Relaxed structures from a DFT study of TiI4 adsorbed on hydroxylated anatase TiO2(001), with 4.7 terminal OH per nm²

They can include metastable forms and reference structures, such as a clean host or a free molecule. Learned potentials proposed many of the starting structures, and made any amorphous part.

A slab (H12I4O78Ti37), relaxed in r2SCAN+rVV10 with the first 63 atoms held:
131
Lattice="11.3252 0 0 0 11.3252 0 0 0 33" pbc="T T F"
H 8.209 0.358 5
H 1.219 0.565 5.51
H 5.074 3.08 5.616
O 7.602 0.597 5.709
H 11.316 2.146 5.725
O 0.296 0.587 5.818
O 3.492 0.589 5.821
H 3.692 1.567 5.768
H 7.426 2.144 5.76
O 11.254 3.138 5.788
O 4.137 3.077 5.883
O 7.269 3.125 5.881
O 0.017 5.879 6.621
O 3.733 5.895 6.627
O 7.56 5.909 6.598
O 11.28 9.149 6.622
O 3.805 9.166 6.598
O 7.571 9.197 6.658
Ti 11.31 4.165 7.205
Ti 3.755 10.856 7.22
Ti 7.536 10.867 7.233
Ti 3.772 4.221 7.28
Ti 7.527 4.213 7.252
Ti 11.322 10.812 7.269
Ti -0.001 7.499 7.414
Ti 3.772 7.538 7.405
Ti 7.549 7.511 7.417
O 9.453 11.131 7.65
O 5.666 11.151 7.643
O 1.909 3.917 7.657
O 9.411 4.004 7.693
O 5.644 4.198 7.778
O 5.663 7.532 7.775
O 9.434 7.519 7.785
O 1.884 7.566 7.78
O 1.871 10.9 7.752
O 3.765 3.738 9.233
O 7.541 3.722 9.218
O 11.323 3.737 9.187
O 7.551 11.246 9.197
O 11.315 11.25 9.237
O 3.781 11.277 9.204
O 3.774 7.502 9.328
O 7.546 7.479 9.333
O 11.324 7.494 9.337
Ti 1.874 3.714 9.639
Ti 9.431 3.734 9.633
Ti 5.655 11.305 9.639
Ti 9.438 11.298 9.65
Ti 5.659 3.75 9.663
Ti 1.887 7.501 9.727
Ti 5.658 7.518 9.728
Ti 9.437 7.51 9.728
Ti 1.89 11.271 9.658
O 1.877 1.839 10.058
O 5.665 1.846 10.059
O 9.434 1.844 10.06
O 1.883 5.615 10.093
O 5.657 5.631 10.125
O 9.435 5.617 10.103
O 1.894 9.389 10.119
O 5.66 9.404 10.093
O 9.427 9.398 10.096
O 1.89 3.731 11.646
O 5.647 11.289 11.63
O 9.413 11.29 11.632
O 5.655 3.735 11.678
O 9.419 3.733 11.669
O 1.86 7.496 11.697
O 5.656 7.521 11.702
O 9.453 7.507 11.694
O 1.901 11.29 11.657
Ti 1.96 1.856 12.039
Ti 9.345 1.851 12.05
Ti 5.65 1.848 12.073
Ti 1.899 5.605 12.102
Ti 5.658 5.604 12.114
Ti 9.422 5.606 12.112
Ti 1.825 9.408 12.073
Ti 5.652 9.418 12.067
Ti 9.479 9.412 12.065
O 0 1.801 12.389
O 3.776 1.82 12.479
O 7.523 1.815 12.468
O -0.001 5.617 12.547
O 3.768 5.643 12.54
O 7.55 5.651 12.542
O 3.753 9.423 12.469
O 7.554 9.434 12.468
O 11.315 9.462 12.516
O 5.655 1.719 14.015
O 9.412 1.76 13.994
O 1.889 1.898 14.022
O 1.847 9.319 14.002
O 9.459 9.346 13.999
O 5.651 9.399 14.015
O 1.876 5.664 14.102
O 5.66 5.667 14.098
O 9.443 5.72 14.109
Ti 0.019 1.737 14.214
Ti 3.739 9.412 14.367
Ti 7.565 9.416 14.368
Ti 3.787 1.51 14.513
Ti 7.527 1.481 14.5
Ti 0.018 5.746 14.515
Ti 3.797 5.986 14.55
Ti 7.527 6.009 14.542
Ti 11.316 9.549 14.579
O 0.018 0.004 14.803
O 11.102 3.617 14.849
O 3.8 7.662 15.029
O 7.503 7.68 15.045
O 3.747 11.114 15.01
H 10.166 3.637 15.106
O 7.529 11.097 15.05
O 0.004 7.545 15.218
O 7.571 2.494 15.928
O 3.801 2.475 15.972
H 3.805 3.457 16.147
H 7.51 3.473 16.115
O 3.757 5.041 16.118
O 7.578 5.041 16.101
O 0.113 5.541 16.459
H 3.401 5.442 16.935
H 7.955 5.433 16.913
H 0.222 4.746 16.989
I 1.779 9.564 17.137
I 9.6 9.557 17.139
Ti 0.046 7.381 17.167
I 9.446 6.329 18.799
I 1.961 6.383 18.864

A slab (H12I4O78Ti37), relaxed in r2SCAN+rVV10 with the first 63 atoms held:
131
Lattice="11.3252 0 0 0 11.3252 0 0 0 33" pbc="T T F"
H 8.209 0.358 5
H 1.219 0.565 5.51
H 5.074 3.08 5.616
O 7.602 0.597 5.709
H 11.316 2.146 5.725
O 0.296 0.587 5.818
O 3.492 0.589 5.821
H 3.692 1.567 5.768
H 7.426 2.144 5.76
O 11.254 3.138 5.788
O 4.137 3.077 5.883
O 7.269 3.125 5.881
O 0.017 5.879 6.621
O 3.733 5.895 6.627
O 7.56 5.909 6.598
O 11.28 9.149 6.622
O 3.805 9.166 6.598
O 7.571 9.197 6.658
Ti 11.31 4.165 7.205
Ti 3.755 10.856 7.22
Ti 7.536 10.867 7.233
Ti 3.772 4.221 7.28
Ti 7.527 4.213 7.252
Ti 11.322 10.812 7.269
Ti -0.001 7.499 7.414
Ti 3.772 7.538 7.405
Ti 7.549 7.511 7.417
O 9.453 11.131 7.65
O 5.666 11.151 7.643
O 1.909 3.917 7.657
O 9.411 4.004 7.693
O 5.644 4.198 7.778
O 5.663 7.532 7.775
O 9.434 7.519 7.785
O 1.884 7.566 7.78
O 1.871 10.9 7.752
O 3.765 3.738 9.233
O 7.541 3.722 9.218
O 11.323 3.737 9.187
O 7.551 11.246 9.197
O 11.315 11.25 9.237
O 3.781 11.277 9.204
O 3.774 7.502 9.328
O 7.546 7.479 9.333
O 11.324 7.494 9.337
Ti 1.874 3.714 9.639
Ti 9.431 3.734 9.633
Ti 5.655 11.305 9.639
Ti 9.438 11.298 9.65
Ti 5.659 3.75 9.663
Ti 1.887 7.501 9.727
Ti 5.658 7.518 9.728
Ti 9.437 7.51 9.728
Ti 1.89 11.271 9.658
O 1.877 1.839 10.058
O 5.665 1.846 10.059
O 9.434 1.844 10.06
O 1.883 5.615 10.093
O 5.657 5.631 10.125
O 9.435 5.617 10.103
O 1.894 9.389 10.119
O 5.66 9.404 10.093
O 9.427 9.398 10.096
O 1.916 11.293 11.64
O 5.659 11.287 11.62
O 9.402 11.301 11.63
O 1.915 3.712 11.652
O 5.671 3.73 11.693
O 9.391 3.723 11.655
O 1.864 7.504 11.711
O 5.65 7.527 11.69
O 9.47 7.514 11.702
Ti 5.659 9.413 12.04
Ti 9.474 9.412 12.045
Ti 1.941 1.833 12.075
Ti 5.66 1.843 12.073
Ti 9.38 1.862 12.056
Ti 1.896 5.572 12.106
Ti 5.671 5.609 12.121
Ti 9.426 5.591 12.11
Ti 1.84 9.398 12.06
O 7.553 9.395 12.437
O 11.322 9.516 12.446
O 3.79 1.814 12.5
O 7.54 1.785 12.493
O 11.304 1.816 12.46
O 0.006 5.569 12.476
O 3.777 5.658 12.531
O 7.547 5.668 12.538
O 3.76 9.427 12.451
O 5.671 1.608 14.015
O 1.906 1.742 14.025
O 5.659 9.42 14.002
O 1.862 9.514 14.03
O 9.452 9.484 13.998
O 9.391 1.872 14.074
O 1.9 5.592 14.095
O 9.445 5.646 14.066
O 5.658 5.807 14.081
Ti 11.299 1.707 14.335
Ti 3.757 9.442 14.34
Ti 7.557 9.407 14.335
Ti 0.002 5.917 14.432
Ti 3.784 1.45 14.512
Ti 7.539 1.442 14.493
Ti 3.78 6.04 14.51
Ti 7.564 6.034 14.548
O 0.062 7.614 14.53
Ti 11.312 9.553 14.462
O 11.3 0.015 14.951
O 3.707 7.722 15.036
O 7.6 7.757 15.084
O 3.784 11.082 15.127
O 7.566 11.098 15.082
O 0.142 3.433 15.193
H 1.046 3.5 15.54
O 3.878 2.497 15.929
O 7.299 2.496 15.991
O 7.573 5.071 16.019
H 3.856 3.487 16.078
H 7.54 4.08 16.09
O 3.814 5.051 16.068
H 6.432 2.402 16.414
H 10.937 4.77 16.521
O 11.13 5.729 16.462
H 3.702 5.493 16.924
I 10.924 9.051 17.25
Ti 0.459 6.392 18.147
I 2.797 7.474 18.577
I 1.277 3.929 18.688
I 10.139 6.623 20.089

A slab (H12I4O78Ti37), relaxed in r2SCAN+rVV10 with the first 63 atoms held:
131
Lattice="11.3252 0 0 0 11.3252 0 0 0 33" pbc="T T F"
H 8.209 0.358 5
H 1.219 0.565 5.51
H 5.074 3.08 5.616
O 7.602 0.597 5.709
H 11.316 2.146 5.725
O 0.296 0.587 5.818
O 3.492 0.589 5.821
H 3.692 1.567 5.768
H 7.426 2.144 5.76
O 11.254 3.138 5.788
O 4.137 3.077 5.883
O 7.269 3.125 5.881
O 0.017 5.879 6.621
O 3.733 5.895 6.627
O 7.56 5.909 6.598
O 11.28 9.149 6.622
O 3.805 9.166 6.598
O 7.571 9.197 6.658
Ti 11.31 4.165 7.205
Ti 3.755 10.856 7.22
Ti 7.536 10.867 7.233
Ti 3.772 4.221 7.28
Ti 7.527 4.213 7.252
Ti 11.322 10.812 7.269
Ti -0.001 7.499 7.414
Ti 3.772 7.538 7.405
Ti 7.549 7.511 7.417
O 9.453 11.131 7.65
O 5.666 11.151 7.643
O 1.909 3.917 7.657
O 9.411 4.004 7.693
O 5.644 4.198 7.778
O 5.663 7.532 7.775
O 9.434 7.519 7.785
O 1.884 7.566 7.78
O 1.871 10.9 7.752
O 3.765 3.738 9.233
O 7.541 3.722 9.218
O 11.323 3.737 9.187
O 7.551 11.246 9.197
O 11.315 11.25 9.237
O 3.781 11.277 9.204
O 3.774 7.502 9.328
O 7.546 7.479 9.333
O 11.324 7.494 9.337
Ti 1.874 3.714 9.639
Ti 9.431 3.734 9.633
Ti 5.655 11.305 9.639
Ti 9.438 11.298 9.65
Ti 5.659 3.75 9.663
Ti 1.887 7.501 9.727
Ti 5.658 7.518 9.728
Ti 9.437 7.51 9.728
Ti 1.89 11.271 9.658
O 1.877 1.839 10.058
O 5.665 1.846 10.059
O 9.434 1.844 10.06
O 1.883 5.615 10.093
O 5.657 5.631 10.125
O 9.435 5.617 10.103
O 1.894 9.389 10.119
O 5.66 9.404 10.093
O 9.427 9.398 10.096
O 5.639 3.743 11.648
O 5.655 11.295 11.647
O 9.388 11.275 11.645
O 1.835 3.741 11.666
O 9.486 3.745 11.668
O 1.813 7.502 11.665
O 5.677 7.505 11.701
O 9.472 7.501 11.673
O 1.921 11.274 11.669
Ti 9.406 9.414 12.043
Ti 1.901 1.857 12.108
Ti 5.638 1.859 12.103
Ti 9.405 1.859 12.086
Ti 1.839 5.617 12.07
Ti 5.644 5.592 12.066
Ti 9.482 5.607 12.079
Ti 1.901 9.412 12.053
Ti 5.651 9.427 12.057
O 7.545 1.908 12.438
O 3.758 5.677 12.44
O 3.769 9.337 12.44
O 7.539 9.344 12.428
O 0 1.726 12.476
O 3.76 1.881 12.462
O 7.559 5.604 12.503
O 11.316 9.425 12.47
O 11.317 5.606 12.581
O 9.46 1.777 14.018
O 1.915 5.991 14.039
O 1.902 9.227 14.037
O 9.402 9.235 14.02
O 5.653 9.512 14.028
O 1.823 1.834 14.098
O 5.663 1.917 14.067
O 5.624 5.41 14.059
O 9.411 5.923 14.084
Ti 0.005 1.412 14.45
Ti 3.765 5.706 14.361
Ti 7.577 5.682 14.387
Ti 11.316 9.342 14.367
Ti 3.75 9.506 14.392
Ti 7.554 9.482 14.376
Ti 7.578 1.728 14.519
O 7.576 11.24 14.549
Ti 3.815 1.749 14.584
O 3.393 3.828 14.627
Ti 0.011 6.06 14.554
O 3.668 11.252 14.577
O 7.705 3.822 14.845
O 4.272 7.51 14.895
O 7.035 7.48 14.881
H 2.491 3.787 14.983
O 11.302 11.042 15.031
O 11.309 7.736 15.223
H 7.653 3.733 15.813
O 0.11 4.905 15.858
O 11.133 2.409 16.022
H 11.31 3.906 15.983
Ti 5.645 7.543 16.159
O 7.721 1.835 16.366
O 3.959 1.906 16.374
H 10.281 2.268 16.462
H 7.544 1.039 16.886
H 4.141 2.72 16.86
I 7.581 9.482 17.229
I 3.824 5.642 17.291
I 3.926 9.483 17.264
I 7.468 5.752 17.419

A slab (H12I4O78Ti37), relaxed in r2SCAN+rVV10 with the first 63 atoms held:
131
Lattice="11.3252 0 0 0 11.3252 0 0 0 33" pbc="T T F"
H 8.209 0.358 5
H 1.219 0.565 5.51
H 5.074 3.08 5.616
O 7.602 0.597 5.709
H 11.316 2.146 5.725
O 0.296 0.587 5.818
O 3.492 0.589 5.821
H 3.692 1.567 5.768
H 7.426 2.144 5.76
O 11.254 3.138 5.788
O 4.137 3.077 5.883
O 7.269 3.125 5.881
O 0.017 5.879 6.621
O 3.733 5.895 6.627
O 7.56 5.909 6.598
O 11.28 9.149 6.622
O 3.805 9.166 6.598
O 7.571 9.197 6.658
Ti 11.31 4.165 7.205
Ti 3.755 10.856 7.22
Ti 7.536 10.867 7.233
Ti 3.772 4.221 7.28
Ti 7.527 4.213 7.252
Ti 11.322 10.812 7.269
Ti -0.001 7.499 7.414
Ti 3.772 7.538 7.405
Ti 7.549 7.511 7.417
O 9.453 11.131 7.65
O 5.666 11.151 7.643
O 1.909 3.917 7.657
O 9.411 4.004 7.693
O 5.644 4.198 7.778
O 5.663 7.532 7.775
O 9.434 7.519 7.785
O 1.884 7.566 7.78
O 1.871 10.9 7.752
O 3.765 3.738 9.233
O 7.541 3.722 9.218
O 11.323 3.737 9.187
O 7.551 11.246 9.197
O 11.315 11.25 9.237
O 3.781 11.277 9.204
O 3.774 7.502 9.328
O 7.546 7.479 9.333
O 11.324 7.494 9.337
Ti 1.874 3.714 9.639
Ti 9.431 3.734 9.633
Ti 5.655 11.305 9.639
Ti 9.438 11.298 9.65
Ti 5.659 3.75 9.663
Ti 1.887 7.501 9.727
Ti 5.658 7.518 9.728
Ti 9.437 7.51 9.728
Ti 1.89 11.271 9.658
O 1.877 1.839 10.058
O 5.665 1.846 10.059
O 9.434 1.844 10.06
O 1.883 5.615 10.093
O 5.657 5.631 10.125
O 9.435 5.617 10.103
O 1.894 9.389 10.119
O 5.66 9.404 10.093
O 9.427 9.398 10.096
O 1.905 11.279 11.626
O 5.668 11.3 11.639
O 9.396 11.299 11.642
O 1.891 3.706 11.66
O 5.655 3.736 11.687
O 9.439 3.729 11.662
O 1.872 7.505 11.71
O 5.633 7.524 11.688
O 9.471 7.509 11.688
Ti 5.654 9.429 12.041
Ti 9.431 9.425 12.031
Ti 1.926 1.811 12.072
Ti 5.696 1.862 12.123
Ti 9.372 1.875 12.097
Ti 1.906 5.561 12.084
Ti 5.635 5.615 12.11
Ti 9.458 5.604 12.095
Ti 1.857 9.394 12.055
O 3.754 9.44 12.445
O 7.54 9.364 12.418
O 3.787 1.82 12.521
O 7.55 1.831 12.516
O 11.306 1.772 12.482
O 0.023 5.61 12.476
O 7.554 5.645 12.522
O 3.764 5.658 12.513
O 11.313 9.474 12.458
O 1.877 1.559 13.98
O 5.646 9.425 13.997
O 9.438 9.393 13.969
O 1.857 9.524 14.019
O 5.645 1.754 14.102
O 9.466 1.891 14.117
O 1.897 5.562 14.092
O 9.484 5.699 14.054
O 5.63 5.781 14.068
Ti 7.542 9.331 14.325
Ti 3.751 9.46 14.34
Ti 11.306 1.515 14.377
Ti 7.566 5.786 14.444
Ti 0.044 5.966 14.433
Ti 11.282 9.459 14.396
Ti 3.774 1.474 14.509
Ti 3.784 6.041 14.518
Ti 7.539 1.584 14.659
O 0.139 7.648 14.79
O 7.475 3.913 14.876
O 7.531 7.603 14.852
O 7.581 11.146 14.873
O 3.699 7.733 15.005
O 11.251 11.21 15.011
O 3.8 11.106 15.127
H 7.519 3.771 15.837
O 3.409 2.591 15.872
O 0.566 2.782 15.853
H 1.553 2.785 15.956
H 3.681 3.537 16.054
H 0.21 3.664 16.146
O 3.848 5.107 16.102
O 11.194 5.283 16.213
O 7.568 1.955 16.453
H 3.429 5.54 16.871
H 7.609 1.24 17.095
I 10.024 9.004 17.307
I 8.045 5.806 17.482
Ti 10.818 6.288 17.631
I 1.938 7.309 18.082
I 10.923 4.718 19.689

A slab (H12I4O78Ti37), relaxed in r2SCAN+rVV10 with the first 63 atoms held:
131
Lattice="11.3252 0 0 0 11.3252 0 0 0 33" pbc="T T F"
H 8.209 0.358 5
H 1.219 0.565 5.51
H 5.074 3.08 5.616
O 7.602 0.597 5.709
H 11.316 2.146 5.725
O 0.296 0.587 5.818
O 3.492 0.589 5.821
H 3.692 1.567 5.768
H 7.426 2.144 5.76
O 11.254 3.138 5.788
O 4.137 3.077 5.883
O 7.269 3.125 5.881
O 0.017 5.879 6.621
O 3.733 5.895 6.627
O 7.56 5.909 6.598
O 11.28 9.149 6.622
O 3.805 9.166 6.598
O 7.571 9.197 6.658
Ti 11.31 4.165 7.205
Ti 3.755 10.856 7.22
Ti 7.536 10.867 7.233
Ti 3.772 4.221 7.28
Ti 7.527 4.213 7.252
Ti 11.322 10.812 7.269
Ti -0.001 7.499 7.414
Ti 3.772 7.538 7.405
Ti 7.549 7.511 7.417
O 9.453 11.131 7.65
O 5.666 11.151 7.643
O 1.909 3.917 7.657
O 9.411 4.004 7.693
O 5.644 4.198 7.778
O 5.663 7.532 7.775
O 9.434 7.519 7.785
O 1.884 7.566 7.78
O 1.871 10.9 7.752
O 3.765 3.738 9.233
O 7.541 3.722 9.218
O 11.323 3.737 9.187
O 7.551 11.246 9.197
O 11.315 11.25 9.237
O 3.781 11.277 9.204
O 3.774 7.502 9.328
O 7.546 7.479 9.333
O 11.324 7.494 9.337
Ti 1.874 3.714 9.639
Ti 9.431 3.734 9.633
Ti 5.655 11.305 9.639
Ti 9.438 11.298 9.65
Ti 5.659 3.75 9.663
Ti 1.887 7.501 9.727
Ti 5.658 7.518 9.728
Ti 9.437 7.51 9.728
Ti 1.89 11.271 9.658
O 1.877 1.839 10.058
O 5.665 1.846 10.059
O 9.434 1.844 10.06
O 1.883 5.615 10.093
O 5.657 5.631 10.125
O 9.435 5.617 10.103
O 1.894 9.389 10.119
O 5.66 9.404 10.093
O 9.427 9.398 10.096
O 5.651 11.286 11.603
O 9.44 11.294 11.635
O 1.876 3.723 11.67
O 5.668 3.722 11.694
O 9.427 3.723 11.678
O 1.89 7.512 11.671
O 5.654 7.518 11.7
O 9.432 7.508 11.69
O 1.882 11.295 11.658
Ti 1.888 9.414 12.04
Ti 5.656 9.408 12.033
Ti 9.429 9.413 12.03
Ti 5.658 1.827 12.079
Ti 1.886 1.863 12.106
Ti 9.429 1.861 12.096
Ti 1.882 5.613 12.096
Ti 5.668 5.587 12.126
Ti 9.431 5.597 12.126
O 3.77 9.422 12.442
O 7.544 9.408 12.425
O 11.323 9.386 12.428
O 3.766 1.843 12.53
O 7.551 1.816 12.506
O 11.317 1.82 12.548
O 3.777 5.614 12.531
O 11.323 5.592 12.537
O 7.54 5.624 12.575
O 5.671 1.413 13.97
O 1.893 6.037 13.99
O 1.881 9.408 13.996
O 9.435 9.446 13.976
O 5.66 9.473 13.984
O 1.888 1.726 14.092
O 9.41 1.678 14.082
O 5.632 5.779 14.118
O 9.452 5.834 14.071
Ti 7.545 9.401 14.349
Ti 11.32 9.403 14.339
Ti 3.772 9.437 14.363
Ti 0.003 1.442 14.513
Ti 3.792 1.425 14.507
Ti 7.541 1.375 14.478
Ti 0.007 6.075 14.505
Ti 3.771 6.098 14.483
Ti 7.556 6.047 14.562
O 3.818 7.776 15.115
O 7.539 7.768 15.123
O 11.276 7.779 15.118
O 0.004 11.103 15.087
O 7.585 11.044 15.154
O 3.727 11.07 15.164
O 4.114 2.524 15.871
O 7.183 2.5 15.887
O 0.264 5.027 15.913
O 3.401 4.983 15.911
O 11.244 2.49 16.028
H 3.868 3.494 15.951
H 0.083 4.054 16.046
O 7.61 5.048 16.003
H 6.237 2.516 16.127
H 7.548 4.057 16.055
H 2.456 4.97 16.152
H 10.926 2.09 16.851
I 1.744 8.712 17.918
I 9.697 11.189 18.268
I 2.235 1.407 18.631
Ti 0.752 10.729 19.102
I 0.688 10.282 21.599
